Relaxed surfaces of PdSi5S12K2 (P4/mbm)

Miller indices refer to the conventional cell with roughly a = 8.0 Å, c = 34.6 Å. A slab's termination, or an adsorbate's site, needn't be the most stable one. Unless it was free, the lattice is the bulk crystal's, which may come from another functional.

A (100) slab (16 K, 8 Pd, 96 S and 40 Si atoms), relaxed in r2SCAN:
160
Lattice="7.9896 0 0 0 34.6266 0 0 0 29.8599" pbc="T T F"
S 1.111 0 7.794
S 6.854 2.79 7.778
S 1.213 5.546 7.772
S 1.218 8.983 7.775
S 6.871 11.75 7.795
S 6.871 22.876 7.795
S 1.218 25.644 7.775
S 1.213 29.081 7.772
S 6.854 31.836 7.778
S 1.112 14.558 7.861
S 6.794 17.313 7.893
S 1.112 20.069 7.861
Si 7.959 1.399 8.937
Si 0.028 4.274 8.896
Pd 0.061 7.264 8.932
Si 0.039 10.254 8.905
Si 0.039 24.373 8.905
Pd 0.061 27.362 8.932
Si 0.028 30.352 8.896
Si 7.959 33.228 8.937
K 3.991 4.422 9.009
K 4 10.108 9.012
Si 7.968 13.129 8.976
Si 7.947 15.92 9.025
Si 7.947 18.706 9.025
Si 7.968 21.498 8.976
K 4 24.519 9.012
K 3.991 30.205 9.009
S 6.836 5.56 10.037
S 6.841 8.97 10.04
S 6.841 25.657 10.04
S 6.836 29.067 10.037
S 6.811 0 10.078
S 1.138 2.773 10.072
S 1.155 11.745 10.089
S 6.816 14.5 10.148
S 6.816 20.127 10.148
S 1.155 22.882 10.089
S 1.138 31.854 10.072
S 1.092 17.313 10.181
S 2.845 0 11.804
S 5.139 2.781 11.814
S 2.85 5.556 11.788
S 2.852 8.968 11.789
S 5.139 11.744 11.82
S 2.842 14.523 11.81
S 5.126 17.313 11.812
S 2.842 20.104 11.81
S 5.139 22.882 11.82
S 2.852 25.659 11.789
S 2.85 29.07 11.788
S 5.139 31.846 11.814
Si 3.988 1.395 12.95
K 7.982 4.503 12.893
Pd 4.007 7.261 12.949
K 7.983 10.022 12.897
K 7.983 24.604 12.897
Pd 4.007 27.365 12.949
K 7.982 30.124 12.893
Si 3.988 33.232 12.95
Si 3.997 4.272 12.956
Si 3.997 10.251 12.959
Si 3.986 13.131 12.956
Si 3.981 15.919 12.954
Si 3.981 18.707 12.954
Si 3.986 21.496 12.956
Si 3.997 24.375 12.959
Si 3.997 30.355 12.956
S 5.128 0 14.098
S 2.849 2.785 14.091
S 5.156 5.553 14.113
S 5.157 8.968 14.113
S 2.849 11.737 14.096
S 5.123 14.529 14.103
S 2.837 17.313 14.095
S 5.123 20.098 14.103
S 2.849 22.889 14.096
S 5.157 25.659 14.113
S 5.156 29.073 14.113
S 2.849 31.842 14.091
S 1.161 5.553 15.747
S 1.162 8.968 15.746
S 1.162 25.659 15.746
S 1.161 29.073 15.747
S 1.133 0 15.762
S 6.843 2.785 15.769
S 6.844 11.737 15.764
S 1.128 14.529 15.757
S 6.832 17.313 15.765
S 1.128 20.098 15.757
S 6.844 22.889 15.764
S 6.843 31.842 15.769
Si 7.983 1.395 16.91
Si 0.002 4.272 16.904
Pd 0.012 7.261 16.911
Si 0.003 10.251 16.901
Si 7.981 13.131 16.904
Si 7.976 15.919 16.906
Si 7.976 18.707 16.906
Si 7.981 21.496 16.904
Si 0.003 24.375 16.901
Pd 0.012 27.365 16.911
Si 0.002 30.355 16.904
Si 7.983 33.232 16.91
K 3.987 4.503 16.967
K 3.989 10.022 16.963
K 3.989 24.604 16.963
K 3.987 30.124 16.967
S 1.144 2.781 18.046
S 1.144 11.744 18.04
S 1.131 17.313 18.048
S 1.144 22.882 18.04
S 1.144 31.846 18.046
S 6.839 0 18.056
S 6.845 5.556 18.072
S 6.847 8.968 18.071
S 6.837 14.523 18.05
S 6.837 20.104 18.05
S 6.847 25.659 18.071
S 6.845 29.07 18.072
S 2.821 14.5 19.712
S 5.086 17.313 19.679
S 2.821 20.127 19.712
S 2.816 0 19.781
S 5.133 2.773 19.788
S 2.842 5.56 19.823
S 2.846 8.97 19.82
S 5.15 11.745 19.771
S 5.15 22.882 19.771
S 2.846 25.657 19.82
S 2.842 29.067 19.823
S 5.133 31.854 19.788
K 0.005 10.108 20.848
Si 3.952 15.92 20.835
Si 3.952 18.706 20.835
K 0.005 24.519 20.848
Si 3.964 1.399 20.923
K 7.986 4.422 20.851
Pd 4.055 7.264 20.928
Si 3.973 13.129 20.884
Si 3.973 21.498 20.884
Pd 4.055 27.362 20.928
K 7.986 30.205 20.851
Si 3.964 33.228 20.923
Si 4.023 4.274 20.964
Si 4.034 10.254 20.955
Si 4.034 24.373 20.955
Si 4.023 30.352 20.964
S 5.107 14.558 21.999
S 2.799 17.313 21.967
S 5.107 20.069 21.999
S 5.105 0 22.066
S 2.859 2.79 22.082
S 5.207 5.546 22.088
S 5.213 8.983 22.084
S 2.876 11.75 22.065
S 2.876 22.876 22.065
S 5.213 25.644 22.084
S 5.207 29.081 22.088
S 2.859 31.836 22.082
